Relaxed structures: Fm-3m PbS(100) on P63mc AlN(10-10)

5 cells of PbS(100) on 6 of AlN(10-10), with [001] along [1-210]; the film is strained by +4.3% and +0.4% in the plane and −0.5% along its normal. The learned potential PET-MAD placed the film on the substrate, for up to three pairs of terminations. DFT then relaxed up to 6 Å on each side of the interface, with the rest of the substrate held and the rest of the film rigid, and the same atoms of each slab alone.

The interface (84 Al, 84 N, 40 Pb and 40 S atoms), relaxed in r2SCAN+rVV10:
248
Lattice="-6.2031 0 0 -3.1016 -14.9154 0 0 0 53.76" pbc="T T F"
N -6.205 -11.828 6.785
N -3.103 -11.828 6.785
N -6.205 -6.856 6.785
N -3.103 -6.856 6.785
N -6.205 -1.884 6.785
N -3.103 -1.884 6.785
Al -6.206 -10.077 6.981
Al -3.104 -10.077 6.981
Al -6.206 -5.106 6.981
Al -3.104 -5.106 6.981
Al -6.206 -0.134 6.981
Al -3.104 -0.134 6.981
N -7.757 -14.311 7.614
N -4.655 -14.311 7.614
Al -7.755 -12.411 7.551
Al -4.653 -12.411 7.551
N -7.757 -9.339 7.614
N -4.655 -9.339 7.614
Al -4.653 -7.439 7.551
Al -1.552 -7.439 7.551
N -4.655 -4.367 7.614
N -1.553 -4.367 7.614
Al -4.653 -2.468 7.551
Al -1.552 -2.468 7.551
N -7.755 -11.851 9.424
N -4.654 -11.851 9.424
N -4.654 -6.879 9.424
N -1.552 -6.879 9.424
N -4.654 -1.907 9.424
N -1.552 -1.907 9.424
Al -7.755 -9.966 9.46
Al -4.654 -9.966 9.46
Al -4.654 -4.994 9.46
Al -1.552 -4.994 9.46
Al -4.654 -0.023 9.46
Al -1.552 -0.023 9.46
N -6.205 -14.329 10.311
N -3.103 -14.329 10.311
Al -6.204 -12.426 10.307
Al -3.103 -12.426 10.307
N -6.205 -9.357 10.311
N -3.103 -9.357 10.311
Al -6.204 -7.454 10.307
Al -3.103 -7.454 10.307
N -6.205 -4.386 10.311
N -3.103 -4.386 10.311
Al -6.204 -2.482 10.307
Al -3.103 -2.482 10.307
N -6.203 -11.849 12.105
N -3.102 -11.849 12.105
Al -6.203 -9.952 12.105
Al -3.102 -9.952 12.105
N -6.203 -6.878 12.105
N -3.102 -6.878 12.105
Al -6.203 -4.98 12.105
Al -3.102 -4.98 12.105
N -6.203 -1.906 12.105
N -3.102 -1.906 12.105
Al -6.203 -0.008 12.105
Al -3.102 -0.008 12.105
N -7.754 -14.335 13
N -4.652 -14.335 13
Al -7.754 -12.438 13
Al -4.652 -12.438 13
N -7.754 -9.364 13
N -4.652 -9.364 13
Al -7.754 -7.466 13
Al -4.652 -7.466 13
N -4.652 -4.392 13
N -1.551 -4.392 13
Al -4.652 -2.494 13
Al -1.551 -2.494 13
N -7.754 -11.849 14.791
N -4.652 -11.849 14.791
Al -7.754 -9.952 14.791
Al -4.652 -9.952 14.791
N -4.652 -6.878 14.791
N -1.551 -6.878 14.791
Al -4.652 -4.98 14.791
Al -1.551 -4.98 14.791
N -4.652 -1.906 14.791
N -1.551 -1.906 14.791
Al -4.652 -0.008 14.791
Al -1.551 -0.008 14.791
N -6.203 -14.335 15.686
N -3.102 -14.335 15.686
Al -6.203 -12.438 15.686
Al -3.102 -12.438 15.686
N -6.203 -9.364 15.686
N -3.102 -9.364 15.686
Al -6.203 -7.466 15.686
Al -3.102 -7.466 15.686
N -6.203 -4.392 15.686
N -3.102 -4.392 15.686
Al -6.203 -2.494 15.686
Al -3.102 -2.494 15.686
N -6.203 -11.849 17.477
N -3.102 -11.849 17.477
Al -6.203 -9.952 17.477
Al -3.102 -9.952 17.477
N -6.203 -6.878 17.477
N -3.102 -6.878 17.477
Al -6.203 -4.98 17.477
Al -3.102 -4.98 17.477
N -6.203 -1.906 17.477
N -3.102 -1.906 17.477
Al -6.203 -0.008 17.477
Al -3.102 -0.008 17.477
N -7.754 -14.335 18.372
N -4.652 -14.335 18.372
Al -7.754 -12.438 18.372
Al -4.652 -12.438 18.372
N -7.754 -9.364 18.372
N -4.652 -9.364 18.372
Al -7.754 -7.466 18.372
Al -4.652 -7.466 18.372
N -4.652 -4.392 18.372
N -1.551 -4.392 18.372
Al -4.652 -2.494 18.372
Al -1.551 -2.494 18.372
N -7.768 -11.854 20.188
N -4.655 -11.846 20.16
Al -4.654 -9.951 20.159
Al -7.764 -9.944 20.182
N -4.654 -6.861 20.152
N -1.566 -6.878 20.176
Al -4.649 -4.963 20.161
Al -1.545 -4.972 20.18
N -4.633 -1.902 20.183
N -1.529 -1.915 20.168
Al -4.647 0 20.172
Al -1.543 -0.018 20.154
N -6.18 -14.344 21.04
Al -6.192 -12.453 21.03
N -6.191 -9.361 21.037
Al -6.193 -7.474 21.013
Al -3.134 -7.475 21.044
N -3.113 -14.341 21.05
Al -3.132 -12.45 21.058
N -3.126 -9.367 21.068
N -6.187 -4.38 21.068
N -3.106 -4.391 21.064
Al -6.183 -2.49 21.071
Al -3.074 -2.499 21.063
N -6.186 -11.824 22.836
N -6.195 -6.837 22.798
N -3.169 -11.833 22.918
Al -6.199 -9.928 22.867
Al -3.125 -9.927 22.925
N -3.162 -6.844 22.884
Al -6.143 -4.946 22.882
Al -3.141 -4.943 22.878
N -6.181 -1.904 22.9
N -2.993 -1.917 22.876
Al -6.193 -0.007 22.875
Al -3.075 -0.017 22.859
Al -7.758 -12.534 23.449
Al -7.758 -7.579 23.428
N -7.734 -14.287 23.569
N -7.747 -9.327 23.594
N -4.64 -14.363 23.73
Al -4.718 -7.474 23.734
N -1.544 -4.487 23.674
Al -1.474 -2.654 23.726
Al -4.578 -2.391 23.733
Al -4.718 -12.52 23.756
N -4.676 -9.321 23.767
N -4.63 -4.254 23.791
Pb -1.634 -5.564 25.804
S -5.317 -6.784 25.906
S -4.212 -1.345 25.86
Pb -1.661 -0.146 26.01
S -5.276 -12.347 26.077
Pb -5.021 -9.545 26.169
S -0.931 -3.034 26.242
Pb -4.51 -3.996 26.337
Pb -8.196 -12.317 26.614
S -2.179 -9.738 26.573
Pb -8.123 -9.286 29.24
S -1.681 -6.363 29.234
Pb -4.851 -0.635 29.245
S -7.917 -12.423 29.311
Pb -5.122 -6.569 29.322
Pb -1.725 -3.417 29.313
Pb -5.081 -12.402 29.393
S -5.138 -9.415 29.387
S -5.131 -3.44 29.408
S -2.089 -0.446 29.361
Pb -8.119 -12.426 32.221
S -5.018 -12.426 32.221
S -8.119 -9.443 32.221
Pb -5.018 -9.443 32.221
S -5.018 -6.46 32.221
Pb -1.916 -6.46 32.221
Pb -5.018 -3.477 32.221
S -1.916 -3.477 32.221
S -5.018 -0.494 32.221
Pb -1.916 -0.494 32.221
S -8.119 -12.426 35.177
Pb -5.018 -12.426 35.177
Pb -8.119 -9.443 35.177
S -5.018 -9.443 35.177
Pb -5.018 -6.46 35.177
S -1.916 -6.46 35.177
S -5.018 -3.477 35.177
Pb -1.916 -3.477 35.177
Pb -5.018 -0.494 35.177
S -1.916 -0.494 35.177
Pb -8.119 -12.426 38.133
S -5.018 -12.426 38.133
S -8.119 -9.443 38.133
Pb -5.018 -9.443 38.133
S -5.018 -6.46 38.133
Pb -1.916 -6.46 38.133
Pb -5.018 -3.477 38.133
S -1.916 -3.477 38.133
S -5.018 -0.494 38.133
Pb -1.916 -0.494 38.133
S -8.119 -12.426 41.09
Pb -5.018 -12.426 41.09
Pb -8.119 -9.443 41.09
S -5.018 -9.443 41.09
Pb -5.018 -6.46 41.09
S -1.916 -6.46 41.09
S -5.018 -3.477 41.09
Pb -1.916 -3.477 41.09
Pb -5.018 -0.494 41.09
S -1.916 -0.494 41.09
Pb -8.114 -12.428 44.182
S -4.991 -12.435 44.213
S -8.092 -9.452 44.213
Pb -5.012 -9.445 44.182
S -4.991 -6.469 44.213
Pb -1.911 -6.462 44.182
Pb -5.012 -3.479 44.182
S -1.889 -3.486 44.213
S -4.991 -0.503 44.213
Pb -1.911 -0.496 44.182
S -7.939 -12.428 46.945
S -4.837 -9.445 46.945
S -1.736 -6.462 46.945
S -4.837 -3.479 46.945
S -1.736 -0.496 46.945
Pb -5.155 -12.415 46.973
Pb -2.053 -9.432 46.973
Pb -5.155 -6.449 46.973
Pb -2.053 -3.466 46.973
Pb -5.155 -0.483 46.973

The strained slab of Fm-3m PbS(100) alone (40 Pb and 40 S atoms), relaxed in r2SCAN+rVV10:
80
Lattice="-6.2031 0 0 -3.1016 -14.9154 0 0 0 34.56" pbc="T T F"
Pb -7.947 -12.453 6.962
S -5.178 -12.424 7
S -2.074 -9.482 6.996
Pb -4.841 -9.448 6.962
S -4.772 -6.456 6.997
Pb -2.013 -6.48 6.96
Pb -5.096 -3.493 6.959
S -1.69 -3.495 6.997
S -4.769 -0.53 7.003
Pb -2.01 -0.504 6.958
S -8.13 -12.45 9.722
S -5.024 -9.457 9.722
S -1.823 -6.478 9.721
S -4.912 -3.497 9.723
S -1.813 -0.51 9.718
Pb -4.971 -12.435 9.757
Pb -8.075 -9.457 9.755
Pb -4.974 -6.473 9.763
Pb -1.86 -3.49 9.752
Pb -4.979 -0.51 9.763
Pb -8.078 -12.438 12.85
S -4.977 -12.438 12.85
S -8.078 -9.456 12.85
Pb -4.977 -9.456 12.85
S -4.977 -6.472 12.85
Pb -1.875 -6.472 12.85
Pb -4.977 -3.489 12.85
S -1.875 -3.489 12.85
S -4.977 -0.506 12.85
Pb -1.875 -0.506 12.85
S -8.078 -12.438 15.806
Pb -4.977 -12.438 15.806
Pb -8.078 -9.456 15.806
S -4.977 -9.456 15.806
Pb -4.977 -6.472 15.806
S -1.875 -6.472 15.806
S -4.977 -3.489 15.806
Pb -1.875 -3.489 15.806
Pb -4.977 -0.506 15.806
S -1.875 -0.506 15.806
Pb -8.078 -12.438 18.762
S -4.977 -12.438 18.762
S -8.078 -9.456 18.762
Pb -4.977 -9.456 18.762
S -4.977 -6.472 18.762
Pb -1.875 -6.472 18.762
Pb -4.977 -3.489 18.762
S -1.875 -3.489 18.762
S -4.977 -0.506 18.762
Pb -1.875 -0.506 18.762
S -8.078 -12.438 21.719
Pb -4.977 -12.438 21.719
Pb -8.078 -9.456 21.719
S -4.977 -9.456 21.719
Pb -4.977 -6.472 21.719
S -1.875 -6.472 21.719
S -4.977 -3.489 21.719
Pb -1.875 -3.489 21.719
Pb -4.977 -0.506 21.719
S -1.875 -0.506 21.719
Pb -8.073 -12.441 24.811
S -4.95 -12.447 24.842
S -8.051 -9.464 24.842
Pb -4.971 -9.458 24.811
S -4.95 -6.481 24.842
Pb -1.87 -6.474 24.811
Pb -4.971 -3.491 24.811
S -1.848 -3.498 24.842
S -4.95 -0.515 24.842
Pb -1.87 -0.508 24.811
S -7.898 -12.441 27.574
Pb -5.114 -12.427 27.602
S -4.796 -9.457 27.574
Pb -2.012 -9.444 27.602
Pb -5.114 -6.461 27.602
S -1.695 -6.474 27.574
S -4.796 -3.491 27.574
Pb -2.012 -3.478 27.602
Pb -5.114 -0.495 27.602
S -1.695 -0.508 27.574
